Relaxed crystal structures

NaSr4Sb3O12 (P21/c), relaxed in r2SCAN:
{"group": "P2_1/c", "cell": {"a": 8.118, "b": 8.103, "c": 11.452, "beta": 134.82}, "sites": [["Na", "2a", 0, 0, 0], ["Sr", "4e", 0.0267, 0.2459, 0.2616], ["Sr", "4e", 0.4618, 0.7454, 0.7262], ["Sb", "2b", 0.5, 0, 0], ["Sb", "2c", 0, 0, 0.5], ["Sb", "2d", 0.5, 0, 0.5], ["O", "4e", 0.015, 0.7282, 0.0391], ["O", "4e", 0.2143, 0.5352, 0.9642], ["O", "4e", 0.2393, 0.5353, 0.4668], ["O", "4e", 0.2844, 0.0372, 0.7498], ["O", "4e", 0.304, 0.0339, 0.2721], ["O", "4e", 0.4862, 0.2499, 0.0287]]}

Sr2YSbO6 (P21/c), relaxed in r2SCAN:
{"group": "P2_1/n", "cell": {"a": 5.813, "b": 5.864, "c": 8.246, "beta": 89.77}, "sites": [["Sr", "4e", 0.0076, 0.0331, 0.2504], ["Y", "2c", 0.5, 0, 0.5], ["Sb", "2b", 0.5, 0, 0], ["O", "4e", 0.3032, 0.2727, 0.0413], ["O", "4e", 0.2285, 0.8002, 0.0387], ["O", "4e", 0.9246, 0.4797, 0.2651]]}

Sr2ScSbO6 (P21/c), relaxed in r2SCAN:
{"group": "P2_1/n", "cell": {"a": 5.698, "b": 5.689, "c": 8.039, "beta": 89.95}, "sites": [["Sr", "4e", 0.0036, 0.0172, 0.2502], ["Sc", "2c", 0.5, 0, 0.5], ["Sb", "2b", 0.5, 0, 0], ["O", "4e", 0.2811, 0.2677, 0.0293], ["O", "4e", 0.2335, 0.7799, 0.0292], ["O", "4e", 0.9439, 0.4923, 0.2568]]}

SrTaSbO6 (P312), relaxed in r2SCAN:
{"group": "P312", "cell": {"a": 5.327, "c": 5.323}, "sites": [["Sr", "1a", 0, 0, 0], ["Sb", "1d", "1/3", "2/3", 0.5], ["Ta", "1f", "2/3", "1/3", 0.5], ["O", "6l", 0.3811, -0.0008, 0.2937]]}

Sr2LuSbO6 (P21/c), relaxed in r2SCAN:
{"group": "P2_1/n", "cell": {"a": 5.78, "b": 5.807, "c": 8.181, "beta": 89.83}, "sites": [["Sr", "4e", 0.0064, 0.0284, 0.2505], ["Lu", "2c", 0.5, 0, 0.5], ["Sb", "2b", 0.5, 0, 0], ["O", "4e", 0.2965, 0.2716, 0.0377], ["O", "4e", 0.2298, 0.794, 0.0363], ["O", "4e", 0.93, 0.4841, 0.2624]]}

Sr2ScSbO6 (R-3), relaxed in r2SCAN:
{"group": "R-3", "cell": {"a": 5.708, "c": 13.862}, "sites": [["Sr", "6c", 0, 0, 0.2495], ["Sc", "3b", 0, 0, 0.5], ["Sb", "3a", 0, 0, 0], ["O", "18f", 0.1117, 0.3235, 0.0816]]}

Sr2AlSbO6 (Fm-3m), relaxed in r2SCAN:
{"group": "Fm-3m", "cell": {"a": 7.771}, "sites": [["Sr", "8c", 0.25, 0.25, 0.25], ["Al", "4b", 0.5, 0.5, 0.5], ["Sb", "4a", 0, 0, 0], ["O", "24e", 0.2536, 0, 0]]}
